Relaxed point defects in Rb2SiCl6 (Fm-3m)

Each is one defect in a periodic cell, named by the atoms that it adds and removes. Nearby atoms may have rearranged, and its site needn't be the most stable one. Unless it was free, the lattice is the bulk crystal's, which may come from another functional.

One Cl vacancy (Cl35Rb12Si6, charge +1), loosely relaxed in r2SCAN+rVV10:
53
Lattice="9.7334 -4.8667 4.8667 9.7334 4.8667 -4.8667 4.8667 9.7334 4.8667" pbc="T T T"
Cl 9.865 4.865 -2.746
Rb 7.273 2.372 -2.372
Rb 12.217 2.359 -2.36
Rb 12.225 7.378 -2.345
Si 19.166 0.007 -0.002
Cl 9.734 2.226 -0.006
Cl 4.835 2.629 0.002
Cl 14.6 2.636 0
Cl 7.088 4.839 -0.03
Cl 16.824 4.845 -0.026
Cl 12.37 4.864 -0.006
Si 14.596 4.865 -0.002
Cl 14.611 7.086 -0.007
Cl 9.746 7.513 -0.006
Cl 11.956 9.764 0.025
Cl 14.748 12.491 -0.019
Cl 9.738 -0.004 2.224
Cl 4.878 4.871 2.22
Cl 14.598 4.863 2.219
Cl 9.703 9.731 2.233
Cl 19.467 9.736 2.223
Rb 7.361 7.21 2.346
Rb 7.311 2.425 2.436
Rb 12.155 2.45 2.434
Rb 12.177 7.294 2.436
Rb 17.024 7.297 2.413
Rb 17.005 2.495 2.475
Cl 4.833 0 2.627
Cl 14.599 0.003 2.637
Cl 9.742 4.87 2.639
Cl 19.467 4.866 2.641
Cl 14.601 9.738 2.638
Cl 9.873 -2.742 4.857
Cl 12.367 -0.008 4.859
Si 14.593 -0.005 4.861
Cl 14.598 2.222 4.863
Cl 9.728 2.647 4.865
Cl 7.5 4.871 4.865
Si 9.726 4.869 4.86
Cl 11.954 4.893 4.881
Cl 17.235 4.872 4.868
Si 19.461 4.872 4.868
Cl 9.699 7.107 4.861
Cl 19.467 7.096 4.858
Cl 14.604 7.507 4.864
Cl 12.374 9.732 4.864
Si 14.601 9.733 4.865
Cl 16.828 9.735 4.862
Cl 21.963 9.728 4.869
Rb 12.133 2.389 7.231
Rb 12.133 7.361 7.236
Rb 17.078 7.376 7.217
Cl 14.718 4.859 7.606

One Cl vacancy (Cl35Rb12Si6, charge -1), loosely relaxed in r2SCAN+rVV10:
53
Lattice="9.7334 -4.8667 4.8667 9.7334 4.8667 -4.8667 4.8667 9.7334 4.8667" pbc="T T T"
Rb 12.065 7.297 -2.45
Cl 9.784 4.874 -2.342
Si 0.228 0.002 0.001
Cl 9.73 2.216 0.003
Cl 4.812 2.6 -0.03
Cl 14.601 2.644 -0.007
Cl 7.064 4.811 -0.01
Cl 12.374 4.859 0.043
Si 14.582 4.87 0.002
Cl 16.794 4.894 -0.037
Cl 14.566 7.1 -0.005
Cl 9.702 7.538 0.035
Cl 14.649 12.072 -0.009
Cl 11.931 9.739 0.051
Cl 9.725 0.007 2.212
Cl 4.837 4.83 2.191
Cl 14.623 4.868 2.229
Cl 19.467 9.74 2.218
Cl 9.678 9.762 2.261
Rb 7.268 2.422 2.412
Rb 12.181 2.43 2.434
Rb 17.145 2.383 2.379
Rb 7.195 7.316 2.434
Rb 12.134 7.317 2.44
Rb 17.049 7.297 2.433
Rb 12.262 12.22 2.376
Rb 16.945 12.191 2.405
Cl 4.81 -0.001 2.63
Cl 14.597 -0.038 2.608
Cl 9.698 4.868 2.629
Cl 14.596 9.726 2.647
Cl 19.491 4.911 2.666
Cl 12.372 0.021 4.834
Si 14.58 -0.026 4.833
Cl 14.624 2.195 4.818
Cl 11.927 4.903 4.835
Cl 17.239 4.898 4.843
Cl 9.767 -2.328 4.875
Cl 9.757 2.635 4.862
Cl 7.507 4.822 4.869
Si 9.715 4.862 4.858
Si 19.447 4.896 4.887
Cl 9.674 7.101 4.861
Cl 19.465 7.122 4.9
Cl 14.591 7.518 4.856
Cl 12.361 9.734 4.863
Si 14.592 9.733 4.863
Cl 16.825 9.733 4.864
Cl 22.287 9.73 4.867
Cl 14.632 4.856 7.191
Rb 12.279 2.486 7.347
Rb 16.93 7.267 7.329
Rb 12.26 7.242 7.355
